Relaxed structures from a DFT study of the aqueous equilibrium [RuF4(H2O)2] + F⁻ ⇌ [RuF5(H2O)]⁻ + H2O

They can include metastable forms and fragments. Learned potentials proposed many of the starting structures.

A dissolved species (4 F, 4 H, 2 O and 1 Ru atoms, triplet), relaxed in B3LYP-D4 in a continuum of water:
11
pbc="F F F"
Ru 0.203 -0.609 0.161
F 0.46 0.002 1.922
F -0.085 -1.133 -1.622
F -0.66 -2.197 0.806
F 1.9 -1.503 0.183
O -1.633 0.343 0.116
O 1.156 1.1 -0.506
H -2.317 -0.019 0.71
H -1.626 1.309 0.24
H 0.618 1.74 -1.008
H 1.983 0.965 -1.003

A dissolved species (4 F, 4 H, 2 O and 1 Ru atoms, triplet), relaxed in B3LYP-D4 in a continuum of water:
11
pbc="F F F"
Ru -0.004 0.01 -0.122
F 1.777 -0.693 -0.47
F -1.785 0.711 0.228
F 0.256 -0.233 1.725
F -0.264 0.254 -1.967
O 0.763 1.89 -0.01
O -0.786 -1.859 -0.285
H 1.682 1.968 0.308
H 0.225 2.544 0.474
H -0.21 -2.6 -0.017
H -1.656 -1.993 0.136

A dissolved species (4 F, 4 H, 2 O and 1 Ru atoms, singlet), relaxed in B3LYP-D4 in a continuum of water:
11
pbc="F F F"
Ru -0.078 -0.042 -0.02
F -1.697 -0.937 -0.408
F -0.852 1.602 -0.546
F 0.711 -1.679 0.51
F 1.544 0.854 0.368
O -0.775 0.288 1.911
O 0.555 -0.412 -1.964
H -0.255 0.95 2.402
H -0.771 -0.513 2.466
H 1.509 -0.256 -2.092
H 0.107 0.146 -2.627

A dissolved species (4 F, 6 H, 3 O and 1 Ru atoms, singlet), relaxed in B3LYP-D4 in a continuum of water:
14
pbc="F F F"
Ru 0.332 0.154 -0.184
F 0.474 1.97 -0.819
F -1.33 -0.825 0.135
F 1.666 0.525 1.169
F 1.749 -0.308 -1.4
O 0.843 -1.829 0.474
O -0.728 0.033 -2.048
O -0.814 1.234 1.285
H 0.119 -2.206 1.006
H 1.611 -1.762 1.072
H -1.683 -0.071 -1.887
H -0.622 0.884 -2.512
H -0.197 1.572 1.96
H -1.42 0.629 1.75

A dissolved species with 12 outer waters (4 F, 28 H, 14 O and 1 Ru atoms, triplet), relaxed in B3LYP-D4 in a continuum of water:
47
pbc="F F F"
Ru -0.43 -2.036 -0.734
F 1.133 -1.718 0.341
F -1.994 -2.366 -1.777
F -0.997 -3.422 0.525
F 0.52 -3.363 -1.755
O -1.439 -0.691 0.367
O 0.168 -0.674 -2.055
H -1.369 -0.758 1.372
H -1.427 0.299 0.12
H -0.4 0.118 -2.306
H 1.172 -0.476 -2.225
O -3.583 -0.164 -2.527
H -3.91 0.25 -1.693
H -3.125 -0.979 -2.244
O 3.83 -1.226 -0.285
H 3.913 -0.39 0.225
H 2.972 -1.587 0.003
O 1.276 0.376 2.141
H 0.508 0.113 2.691
H 1.255 -0.281 1.417
O -1.568 1.831 -0.15
H -1.371 1.92 -1.108
H -0.864 2.313 0.356
O 2.513 2.382 -1.187
H 1.579 2.51 -0.956
H 2.934 2.071 -0.352
O 2.592 -0.052 -2.456
H 3.124 -0.54 -1.779
H 2.582 0.874 -2.105
O 0.338 2.867 1.447
H 1.049 3.432 1.108
H 0.766 2.004 1.667
O -1.365 1.308 -2.806
H -2.24 0.828 -2.846
H -1.196 1.677 -3.686
O -1.114 -0.785 2.974
H -1.864 -0.535 3.534
H -0.902 -1.734 3.186
O 3.697 1.251 1.073
H 4.393 1.678 1.595
H 2.968 1.061 1.7
O -0.379 -3.367 3.142
H -0.947 -3.988 3.623
H -0.587 -3.508 2.191
O -4.296 1.243 -0.237
H -4.535 0.691 0.523
H -3.379 1.546 -0.051

A dissolved species (5 F, 2 H, 1 O and 1 Ru atoms, charge -1, triplet), relaxed in B3LYP-D4 in a continuum of water:
9
pbc="F F F"
Ru -0.135 0.531 -0.214
F -0.802 2.164 -0.982
F 0.586 0.001 -1.95
F 1.509 1.361 0.216
F -1.754 -0.359 -0.616
F -0.851 1.048 1.528
O 0.603 -1.219 0.62
H 0.726 -1.966 0.006
H 0.118 -1.562 1.392

A dissolved species (5 F, 2 H, 1 O and 1 Ru atoms, charge -1, triplet), relaxed in B3LYP-D4 in a continuum of water:
9
pbc="F F F"
Ru 0.027 -0.557 -0.19
F 0.891 -0.792 1.476
F 0.213 -2.429 -0.594
F 1.748 -0.192 -1.037
F -0.845 -0.25 -1.84
F -1.696 -0.908 0.661
O -0.184 1.466 0.217
H 0.639 1.966 0.365
H -0.793 1.697 0.942

A dissolved species (5 F, 2 H, 1 O and 1 Ru atoms, charge -1, singlet), relaxed in B3LYP-D4 in a continuum of water:
9
pbc="F F F"
Ru 0.503 0.29 0
F -0.542 1.716 -0.693
F 0.313 1.004 1.747
F 1.539 -1.143 0.687
F 2.151 1.361 -0.265
F 0.682 -0.424 -1.75
O -1.244 -0.861 0.331
H -1.34 -1.604 -0.292
H -2.062 -0.339 0.236

A dissolved species (5 F, 2 H, 1 O and 1 Ru atoms, charge -1, singlet), relaxed in B3LYP-D4 in a continuum of water:
9
pbc="F F F"
Ru -0.456 0.23 0.276
F -1.683 -1.167 -0.102
F -1.819 1.118 1.411
F -1.08 1.198 -1.232
F 0.179 -0.741 1.779
F 0.778 1.62 0.658
O 0.968 -0.732 -0.963
H 1.486 -1.407 -0.489
H 1.626 -0.119 -1.338

A dissolved species (5 F, 2 H, 1 O and 1 Ru atoms, charge -1, singlet), relaxed in B3LYP-D4 in a continuum of water:
9
pbc="F F F"
Ru -0.511 -0.26 0.091
F 0.551 -1.757 0.581
F -1.561 1.241 -0.402
F -2.15 -1.222 0.659
F -0.315 0.443 1.843
F -0.694 -0.971 -1.659
O 1.223 0.766 -0.56
H 2.021 0.208 -0.529
H 1.436 1.551 -0.025

A dissolved species (5 F, 2 H, 1 O and 1 Ru atoms, charge -1, singlet), relaxed in B3LYP-D4 in a continuum of water:
9
pbc="F F F"
Ru 0.566 -0.097 -0.086
F 0.01 -1.644 -1.037
F 0.403 -1.046 1.551
F 0.721 0.85 -1.723
F 2.457 -0.674 -0.237
F 1.11 1.451 0.869
O -1.445 0.553 0.046
H -2.071 -0.084 -0.343
H -1.751 0.691 0.96

A dissolved species with 12 outer waters (5 F, 26 H, 13 O and 1 Ru atoms, charge -1, triplet), relaxed in B3LYP-D4 in a continuum of water:
45
pbc="F F F"
Ru 0.587 -1.779 -0.786
F 1.54 -2.675 0.603
F 0.46 -3.469 -1.756
F 2.245 -1.416 -1.722
F -0.365 -0.906 -2.194
F -1.079 -2.19 0.159
O 0.667 -0.068 0.222
H 1.522 0.42 0.434
H -0.156 0.541 0.272
O 2.917 1.071 0.915
H 2.795 1.792 1.553
H 3.196 0.273 1.447
O 3.162 1.142 -1.894
H 2.945 0.187 -1.925
H 3.186 1.316 -0.93
O -2.044 -4.196 -2.562
H -1.138 -3.963 -2.267
H -2.015 -5.153 -2.706
O -0.995 -1.465 2.901
H -0.999 -1.694 1.952
H -1.311 -0.531 2.944
O 0.622 1.635 -2.911
H 1.535 1.566 -2.54
H 0.227 0.762 -2.721
O -1.418 1.409 0.354
H -1.321 2.157 -0.289
H -2.136 0.818 0.012
O 3.351 -1.248 2.189
H 2.88 -1.813 1.547
H 2.716 -1.207 2.948
O -3.157 -0.515 -0.455
H -2.511 -1.219 -0.239
H -3.897 -0.653 0.155
O -1.79 1.192 3.053
H -1.115 1.688 3.541
H -1.646 1.428 2.106
O -3.404 3.608 -2.866
H -2.52 3.527 -2.438
H -3.209 3.836 -3.787
O -0.983 3.293 -1.55
H -0.509 4.097 -1.29
H -0.33 2.743 -2.07
O 1.428 -1.154 4.137
H 0.568 -1.315 3.67
H 1.5 -1.871 4.785

A dissolved species with 12 outer waters (5 F, 26 H, 13 O and 1 Ru atoms, charge -1, triplet), relaxed in B3LYP-D4 in a continuum of water:
45
pbc="F F F"
Ru -0.372 -0.219 0.092
F 0.581 -0.714 1.692
F -0.18 -2.055 -0.561
F 1.32 0.247 -0.712
F -1.314 0.239 -1.53
F -2.058 -0.707 0.901
O -0.597 1.636 0.741
H -0.214 2.426 0.226
H -0.809 1.857 1.727
O 3.503 -1.372 -0.187
H 2.791 -0.726 -0.37
H 3.008 -2.205 0.018
O -2.066 4.591 -1.539
H -2.554 3.731 -1.563
H -2.539 5.13 -0.887
O -3.808 2.712 2.918
H -4.377 2.409 3.642
H -4.006 2.103 2.158
O -3.264 2.12 -1.582
H -3.828 1.961 -2.355
H -2.545 1.452 -1.642
O -4.193 1.027 0.826
H -3.983 1.484 -0.019
H -3.47 0.373 0.914
O -1.149 2.174 3.163
H -1.03 1.306 3.62
H -2.123 2.357 3.168
O 1.923 -3.572 0.297
H 2.099 -4.247 -0.401
H 1.111 -3.107 0.008
O 0.292 3.651 -0.603
H 0.729 4.308 -0.039
H -0.538 4.09 -0.933
O 4.796 -1.817 -2.529
H 4.348 -1.647 -1.657
H 5.699 -2.084 -2.3
O -0.668 -0.367 4.097
H -0.168 -0.594 3.284
H -0.026 -0.447 4.819
O 3.362 -3.82 -3.702
H 3.924 -3.106 -3.302
H 3.931 -4.256 -4.354
O 2.456 -5.425 -1.69
H 3.18 -6.011 -1.42
H 2.826 -4.886 -2.435
